Relaxed crystal structures

WTc2C3 (P-62m), relaxed in r2SCAN:
{"group": "P-62m", "cell": {"a": 4.98, "c": 2.789}, "sites": [["W", "1a", 0, 0, 0], ["Tc", "2c", "1/3", "2/3", 0], ["C", "3g", 0.3351, 0, 0.5]]}
